Relaxed structures: Al0.9375Ga0.0625As0.375Sb0.625/In0.25Al0.5Ga0.25As0.875Sb0.125 on In0.75Al0.25As(110)

Each layer is strained to the substrate's lattice, and an alloy is one quasirandom cell.

Bulk Al0.9375Ga0.0625As0.375Sb0.625, strained in its (110) plane (15 Al, 6 As, 1 Ga and 10 Sb atoms), relaxed in r2SCAN+rVV10:
32
Lattice="8.4584 0 0 0 11.962 0 0 0 8.4476" pbc="T T T"
Sb 2.072 4.426 1.091
Sb 6.386 4.43 1.089
Al 4.226 5.927 1.059
As 2.082 10.529 1.095
As 6.377 10.539 1.104
Al 0.004 11.953 1.071
Al 0.003 6.051 1.173
Al 4.225 11.858 1.161
As 0.002 1.43 3.137
As 4.228 1.436 3.118
Al 2.109 2.787 3.149
Al 6.35 2.788 3.148
As 0 7.547 3.128
Sb 4.229 7.538 3.136
Al 2.001 9.006 3.06
Al 6.457 9.008 3.062
Al 4.229 0.059 5.157
Sb 2.074 4.429 5.241
Sb 6.384 4.431 5.242
Al 0.002 6.095 5.152
Al 0.001 0.158 5.282
Al 4.227 5.978 5.279
Sb 2.081 10.511 5.254
Sb 6.378 10.514 5.251
As 0 1.421 7.434
Sb 4.229 1.443 7.422
Al 1.988 2.895 7.404
Al 6.47 2.894 7.405
Sb 0.001 7.536 7.419
Sb 4.229 7.543 7.428
Ga 2.11 9.107 7.496
Al 6.35 9.126 7.514

Bulk In0.25Al0.5Ga0.25As0.875Sb0.125, strained in its (110) plane (8 Al, 14 As, 4 Ga, 4 In and 2 Sb atoms), relaxed in r2SCAN+rVV10:
32
Lattice="8.4584 0 0 0 11.962 0 0 0 8.1209" pbc="T T T"
As 2.131 4.53 0.92
As 6.427 10.486 0.934
In 4.329 0.099 0.993
Al 8.342 0.095 0.974
As 6.329 4.444 1.012
Al 8.448 5.847 1.042
Al 4.243 5.93 0.969
Sb 2.039 10.509 0.966
As 8.341 1.463 3.061
In 2.111 2.967 3.058
Al 6.341 2.999 3.081
As 4.252 7.288 3.051
As 8.439 7.256 3.057
In 6.358 8.919 3.07
As 4.341 1.549 3.157
In 2.106 8.827 3.154
Al 8.437 5.833 5.032
Ga 8.437 0.022 5.124
Ga 4.246 0.053 5.111
As 6.345 4.471 5.08
Ga 4.263 5.929 5.116
As 2.138 10.584 5.137
As 2.122 4.552 5.163
As 6.319 10.573 5.156
As 4.235 1.665 7.006
Ga 2.198 8.954 7.006
As 8.44 1.587 7.094
Al 2.104 3.01 7.086
Al 6.348 3.014 7.076
As 4.26 7.491 7.093
Sb 8.437 7.489 7.071
Al 6.26 9.034 7.082

A superlattice of the two layers (46 Al, 40 As, 10 Ga, 8 In and 24 Sb atoms), relaxed in r2SCAN:
128
Lattice="8.4584 0 0 0 11.962 0 0 0 33.137" pbc="T T T"
Al 4.23 6.065 0.903
Al 0.003 0.002 1.042
Sb 2.119 4.467 1.035
Sb 6.345 4.469 1.004
Al 4.228 0.004 1.085
As 2.118 10.561 1.068
As 6.342 10.566 1.052
Al 0.005 6.055 1.162
Al 2.012 9.047 3.032
Al 6.446 9.053 3.024
As 0.002 1.481 3.088
As 4.23 1.488 3.078
Al 2.12 2.845 3.113
Al 6.341 2.849 3.095
Sb 4.231 7.57 3.069
As 8.457 7.584 3.096
Al 4.23 0.098 5.105
Al -0.001 6.143 5.117
Al -0.001 0.213 5.24
Sb 2.067 4.473 5.212
Sb 6.389 4.472 5.204
Al 4.228 6.009 5.219
Sb 2.077 10.558 5.214
Sb 6.382 10.558 5.211
Sb 4.228 1.493 7.363
As 8.456 1.47 7.399
Al 1.986 2.942 7.378
Al 6.469 2.943 7.375
Sb 4.23 7.573 7.377
Sb 8.456 7.572 7.378
Ga 2.108 9.138 7.442
Al 6.349 9.161 7.469
Al 0.003 0.028 9.476
Sb 2.072 4.464 9.523
Sb 6.381 4.461 9.525
Al 4.226 5.973 9.481
As 2.083 10.573 9.469
As 6.372 10.582 9.497
Al 4.224 11.9 9.537
Al 8.456 6.089 9.576
Al 2.002 9.071 11.435
As 4.223 1.449 11.504
As 8.455 7.617 11.503
Al 6.448 9.07 11.465
As 0.005 1.446 11.559
Al 2.11 2.807 11.576
Al 6.347 2.795 11.579
Sb 4.224 7.591 11.563
Al 8.451 6.111 13.471
Al 4.223 0.102 13.561
Sb 2.07 10.538 13.648
Al 8.455 0.221 13.74
Sb 2.064 4.468 13.652
Sb 6.393 4.463 13.651
Al 4.236 5.987 13.684
Sb 6.379 10.553 13.677
Sb 4.233 1.66 15.706
Sb 8.431 7.404 15.788
Ga 2.097 8.94 15.752
As 8.431 1.578 15.869
Al 1.979 3.055 15.908
Al 6.458 3.081 15.925
Sb 4.261 7.452 15.899
Al 6.373 9.056 15.869
Al 8.35 0.097 17.894
As 2.095 4.504 17.889
Sb 2.007 10.479 17.85
As 6.48 10.455 17.869
In 4.341 11.953 17.93
As 6.359 4.417 18.009
Al 4.242 5.812 18.009
Al 8.442 5.839 17.966
As 8.34 1.418 20.004
In 2.103 2.908 19.998
Al 6.349 2.941 20.038
As 8.443 7.23 19.986
As 4.249 7.253 20.019
In 6.365 8.876 20
As 4.341 1.492 20.074
In 2.102 8.803 20.054
Ga 4.244 0.019 22.048
As 6.342 4.43 22.022
Al 8.439 5.79 21.96
As 2.125 4.507 22.095
Ga 4.261 5.898 22.077
As 2.141 10.54 22.064
As 6.314 10.53 22.089
Ga 8.437 11.931 22.058
Ga 2.198 8.92 23.946
As 8.441 1.541 24.025
As 4.236 1.617 23.958
Al 2.104 2.966 24.017
Al 6.349 2.969 24.011
Sb 8.437 7.449 24.006
As 4.261 7.459 24.044
Al 6.261 8.999 24.023
Al 8.342 0.057 26.031
As 2.131 4.494 25.96
Al 4.243 5.886 26.018
As 6.429 10.444 26.003
Sb 2.035 10.461 26.048
In 4.328 0.059 26.082
As 6.329 4.409 26.053
Al 8.448 5.808 26.102
As 8.339 1.439 28.107
In 2.108 2.944 28.099
Al 6.344 2.982 28.118
As 4.254 7.237 28.094
As 8.441 7.185 28.145
In 6.366 8.858 28.133
As 4.343 1.531 28.243
In 2.103 8.767 28.245
As 6.342 4.42 30.139
Ga 8.44 11.927 30.143
As 2.131 4.498 30.23
Al 8.446 5.804 30.161
Ga 4.256 5.91 30.171
As 6.327 10.535 30.195
As 2.138 10.562 30.2
Ga 4.252 11.959 30.175
Al 6.351 2.843 32.048
As 0.005 1.456 32.132
Al 2.114 2.857 32.074
Sb 0 7.581 32.147
As 4.236 7.582 32.081
As 4.23 1.458 32.18
Ga 2.197 9.094 32.182
Al 6.252 9.089 32.182
